Computed properties of Li2HCl (P4/mbm)

This crystal was derived from Cs2HCl (P4/mbm; itself a randomly generated crystal) by replacing Cs by Tl, then replacing Tl by Li.

PBE: plane-wave DFT (VASP), gave the structure
HSE06@PBE: hybrid DFT (GPAW), at the PBE geometry
PET-OMAD-S: machine-learned potential, relaxed for itself

A machine-learned potential finds that this structure, once disturbed, distorts and gains at least 156 meV per atom.

The crystal is tetragonal (P4/mbm). Its primitive cell in JSON:
{"lattice_angstrom": [[0.0, 4.2942, -4.2942], [0.0, 4.2942, 4.2942], [3.0316, 0.0, 0.0]], "species": ["H", "H", "Cl", "Cl", "Li", "Li", "Li", "Li"], "fractional": [[0.5, 0.0, 0.0], [0.0, 0.5, 0.0], [0.0, 0.0, 0.0], [0.5, 0.5, 0.0], [0.3449, 0.8449, 0.5], [0.8449, 0.6551, 0.5], [0.6551, 0.1551, 0.5], [0.1551, 0.3449, 0.5]]}

Property | Method and value
Band gap (eV) | PBE gives 2.85, HSE06@PBE gives 3.81
Formation energy (eV/atom) | PBE gives −0.874, PET-OMAD-S gives −0.901
Volume per atom (Å³) | PBE gives 13.98, PET-OMAD-S gives 13.49
Harmonic-mean electron mass (m_e) | PBE gives 0.472
Harmonic-mean hole mass (m_e) | PBE gives 0.73

In PBE the gap is indirect; the valence edge is mainly H s and Cl p; the conduction edge is mainly Cl s, Li p and Li s.

At 0 K, PBE finds it unstable against strain.

Computing times, on virtual CPUs of a shared server
Method | k-points | One run
PBE (VASP) | 4×4×8 | not given
r2SCAN (VASP) | 4×4×8 | not given
HSE06@PBE (GPAW) | 2×2×4 | 20 s on 1 CPU
PET-OMAD-S | n/a | under 1 s on 1 CPU
One run is the wall time to compute the 8-atom cell from scratch, at fixed geometry with those k-points, plus any analysis of its bands, orbitals and charges, which differs between methods.